Relaxed point defects in MgNiAl4 (Cmcm)

Each is one defect in a periodic cell, named by the atoms that it adds and removes. Nearby atoms may have rearranged, and its site needn't be the most stable one. Unless it was free, the lattice is the bulk crystal's, which may come from another functional.

One Mg vacancy (Al48Mg11Ni12), relaxed in r2SCAN:
71
Lattice="-11.4917 0 0 -5.7459 -7.2026 -7.0582 22.9835 0 14.1164" pbc="T T T"
Al -15.336 -7.168 -6.954
Al -7.647 -7.168 -6.954
Al -7.647 -7.168 -3.634
Al -3.844 -7.168 -3.634
Al -7.649 -4.506 -3.155
Al -3.843 -4.506 -3.155
Al -11.492 -4.495 -3.117
Al -5.746 -6.128 -1.797
Al -1.932 -6.125 -1.779
Al 1.932 -6.125 -1.779
Ni -9.576 -3.765 -1.764
Ni -5.746 -3.771 -1.787
Ni -1.916 -3.765 -1.764
Mg -7.667 -1.819 -1.779
Mg -3.824 -1.819 -1.779
Mg -11.492 -1.815 -1.745
Al -7.657 -4.495 -0.426
Al -3.834 -4.495 -0.426
Al 0 -4.505 -0.408
Al -3.845 -7.193 0.005
Al 3.845 -7.193 0.005
Al -5.746 -2.721 0.4
Al -1.918 -2.711 0.411
Al 1.918 -2.711 0.411
Mg -1.906 -5.387 1.765
Mg 1.906 -5.387 1.765
Mg 5.746 -5.387 1.765
Ni -3.832 -3.451 1.765
Ni 3.832 -3.451 1.765
Ni 0 -3.446 1.765
Al -7.637 -1.093 1.765
Al -3.855 -1.093 1.765
Al 0 -1.079 1.765
Al -1.918 -2.711 3.118
Al 1.918 -2.711 3.118
Al 5.746 -2.721 3.129
Al 3.845 -7.193 3.524
Al 7.646 -7.193 3.524
Al 5.746 -0.01 3.546
Al 0 -4.505 3.937
Al 3.834 -4.495 3.955
Al 7.657 -4.495 3.955
Al 5.746 -6.128 5.326
Al 9.56 -6.125 5.308
Al 13.423 -6.125 5.308
Ni 1.916 -3.765 5.293
Ni 5.746 -3.771 5.316
Ni 9.576 -3.765 5.293
Mg 0 -1.815 5.274
Mg 3.824 -1.819 5.309
Mg 7.667 -1.819 5.309
Al 11.492 -4.495 6.646
Al 3.843 -4.506 6.684
Al 7.649 -4.506 6.684
Al 5.746 -0.016 7.021
Al 5.746 -2.747 7.496
Al 9.586 -2.698 7.459
Al 13.397 -2.698 7.459
Mg 9.588 -5.378 8.823
Mg 13.396 -5.378 8.823
Ni 7.7 -3.392 8.823
Ni 11.492 -3.434 8.823
Ni 15.283 -3.392 8.823
Al 3.836 -1.06 8.823
Al 7.656 -1.06 8.823
Al 11.492 -1.073 8.823
Al 17.238 -2.747 10.149
Al 9.586 -2.698 10.186
Al 13.397 -2.698 10.186
Al 17.238 -0.016 10.624
Al 17.238 -0.01 14.1

One Ni vacancy (Al48Mg12Ni11), relaxed in r2SCAN:
71
Lattice="-11.4917 0 0 -5.7459 -7.2026 -7.0582 22.9835 0 14.1164" pbc="T T T"
Al -15.337 -7.196 -6.984
Al -11.492 -7.184 -6.975
Al -7.646 -7.196 -6.984
Al -11.492 -7.184 -3.612
Al -7.646 -7.196 -3.603
Al -3.845 -7.196 -3.603
Al -11.492 -4.497 -3.121
Al -7.672 -4.485 -3.12
Al -3.819 -4.485 -3.12
Al -5.746 -6.129 -1.809
Al -1.899 -6.142 -1.798
Al 1.899 -6.142 -1.798
Ni -5.746 -3.766 -1.778
Mg -7.64 -1.809 -1.752
Mg -3.851 -1.809 -1.752
Ni -9.585 -3.774 -1.732
Ni -1.907 -3.774 -1.732
Mg -11.492 -1.818 -1.706
Al -7.648 -4.511 -0.417
Al -3.844 -4.511 -0.417
Al 0 -4.508 -0.416
Al 0 -7.14 0.144
Al -5.746 -2.724 0.412
Al -1.929 -2.69 0.414
Al 1.929 -2.69 0.414
Mg -1.99 -5.416 1.765
Mg 1.99 -5.416 1.765
Mg 5.746 -5.394 1.765
Ni -3.803 -3.447 1.765
Ni 3.803 -3.447 1.765
Al 0 -1.218 1.765
Al -7.653 -1.079 1.765
Al -3.839 -1.079 1.765
Al -1.929 -2.69 3.115
Al 1.929 -2.69 3.115
Al 5.746 -2.724 3.118
Al 0 -7.14 3.385
Al 0 -4.508 3.946
Al 3.844 -4.511 3.946
Al 7.648 -4.511 3.946
Mg 0 -1.818 5.235
Al 5.746 -6.129 5.338
Al 9.593 -6.142 5.327
Al 13.39 -6.142 5.327
Ni 1.907 -3.774 5.262
Ni 5.746 -3.766 5.307
Ni 9.585 -3.774 5.262
Mg 3.851 -1.809 5.281
Mg 7.64 -1.809 5.281
Al 3.819 -4.485 6.649
Al 7.672 -4.485 6.649
Al 11.492 -4.497 6.65
Al 1.904 -0.013 7.006
Al 9.588 -0.013 7.006
Al 5.746 -2.695 7.471
Al 9.59 -2.707 7.45
Al 13.393 -2.707 7.45
Mg 9.568 -5.386 8.823
Mg 13.416 -5.386 8.823
Mg 17.238 -5.399 8.823
Ni 7.673 -3.428 8.823
Ni 11.492 -3.432 8.823
Ni 15.31 -3.428 8.823
Al 3.779 -1.08 8.823
Al 7.713 -1.08 8.823
Al 11.492 -1.073 8.823
Al 9.59 -2.707 10.195
Al 13.393 -2.707 10.195
Al 17.238 -2.695 10.175
Al 9.588 -0.013 10.64
Al 13.396 -0.013 10.64

One Al vacancy (Al47Mg12Ni12), relaxed in r2SCAN:
71
Lattice="-11.4917 0 0 -5.7459 -7.2026 -7.0582 22.9835 0 14.1164" pbc="T T T"
Mg -13.406 -5.388 -5.28
Mg -9.577 -5.388 -5.28
Al -11.492 -4.499 -3.134
Al -7.66 -4.51 -3.127
Al -3.832 -4.51 -3.127
Al -1.905 -6.142 -1.814
Al 1.905 -6.142 -1.814
Ni -9.575 -3.779 -1.773
Ni -5.746 -3.78 -1.764
Ni -1.917 -3.779 -1.773
Mg -11.492 -1.814 -1.758
Mg -7.66 -1.814 -1.778
Mg -3.831 -1.814 -1.778
Al -5.746 -6.143 -1.733
Al -7.664 -4.501 -0.415
Al -3.828 -4.501 -0.415
Al 0 -4.475 -0.434
Al -9.575 0 0
Al -5.746 0 0
Al -1.917 0 0
Al -5.746 -2.711 0.398
Al -1.92 -2.704 0.394
Al 1.92 -2.704 0.394
Ni 0 -3.473 1.746
Al 0 -1.1 1.734
Mg -1.908 -5.397 1.752
Mg 1.908 -5.397 1.752
Mg 5.746 -5.391 1.753
Ni -3.826 -3.445 1.761
Ni 3.826 -3.445 1.761
Al -7.664 -1.085 1.762
Al -3.828 -1.085 1.762
Al -1.909 -2.712 3.116
Al 1.909 -2.712 3.116
Al 5.746 -2.708 3.113
Al -5.746 -0.001 3.491
Al -1.886 -0.004 3.499
Al 1.886 -0.004 3.499
Al 3.86 -7.199 3.559
Al 7.632 -7.199 3.559
Al 0 -4.494 3.946
Al 3.837 -4.491 3.942
Al 7.655 -4.491 3.942
Al 5.746 -6.102 5.325
Al 9.574 -6.118 5.296
Al 13.41 -6.118 5.296
Ni 1.92 -3.758 5.297
Ni 9.572 -3.758 5.297
Ni 5.746 -3.729 5.312
Mg 0 -1.812 5.305
Mg 3.838 -1.806 5.306
Mg 7.654 -1.806 5.306
Al 3.826 -4.498 6.664
Al 7.665 -4.498 6.664
Al 11.492 -4.491 6.66
Al 1.993 0 7.058
Al 9.499 0 7.058
Al 5.746 -2.728 7.492
Al 9.574 -2.702 7.473
Al 13.409 -2.702 7.473
Mg 17.238 -5.388 8.817
Ni 7.663 -3.423 8.831
Ni 11.492 -3.422 8.822
Ni 15.32 -3.423 8.831
Al 11.492 -1.06 8.791
Al 3.84 -1.06 8.872
Al 7.651 -1.06 8.872
Al 9.577 -2.692 10.185
Al 13.406 -2.692 10.185
Al 17.238 -2.704 10.192
Al 17.238 0.001 10.626
